Relaxed point defects in CdInBr3 (Cmcm)

Each is one defect in a periodic cell, named by the atoms that it adds and removes. Nearby atoms may have rearranged, and its site needn't be the most stable one. Unless it was free, the lattice is the bulk crystal's, which may come from another functional.

In in place of one Br atom (Br29Cd10In11, charge -3, atomic moments summing to 0.5 μB), loosely relaxed in r2SCAN+rVV10:
50
Lattice="0 0 10.7085 -10.101 -6.8361 0 10.101 -6.8361 0" pbc="T T T"
Cd -6.002 -6.807 0.03
Cd -1.762 -6.57 0.134
Cd 1.758 -6.603 0.093
Cd 0.008 -0.024 0.055
In 0.022 -4.494 0.264
Br -4.334 -4.734 0.424
Br 4.339 -4.738 0.409
Br -1.991 -11.86 0.56
Br 2 -11.863 0.575
In -1.879 -3.555 2.369
In 1.894 -3.636 2.415
Br 6.052 -7.646 2.646
In 0.001 -10.15 2.687
In -4.092 -10.133 2.7
In 4.114 -10.101 2.722
Br -6.052 -7.691 2.668
Br 0.01 -0.943 2.7
Br -2.001 -7.764 2.81
Br 1.999 -7.761 2.8
Br -0.011 -4.985 4.68
Br -4.127 -5.017 4.829
Br 4.111 -5.012 4.781
Br -1.969 -11.85 4.853
Br 1.984 -11.866 4.858
Cd -6.084 -6.88 5.332
Cd -2.033 -6.858 5.333
Cd 2.021 -6.845 5.332
Cd 6.07 -6.847 5.313
Cd -0.005 -0.056 5.389
Br -4.088 -8.726 5.862
Br 4.077 -8.704 5.867
Br 2.023 -1.851 5.917
Br -2.056 -1.825 5.885
Br 0.007 -8.748 5.971
Br 2.053 -5.929 7.83
Br -2.044 -5.998 7.852
Br -6.032 -6.041 8.015
Br 6.024 -6.03 7.991
Br -0.003 -12.769 8.079
In -0.036 -3.661 8.083
In -4.11 -3.621 8.076
In 4.13 -3.545 8.131
In -2.026 -10.291 8.19
In 2.038 -10.279 8.16
Br 0.015 -9.005 10.066
Br -2.105 -1.724 10.144
Br 2.114 -1.73 10.137
Br -3.878 -8.473 10.279
Br 3.882 -8.481 10.254
Cd 6.001 -6.807 10.697
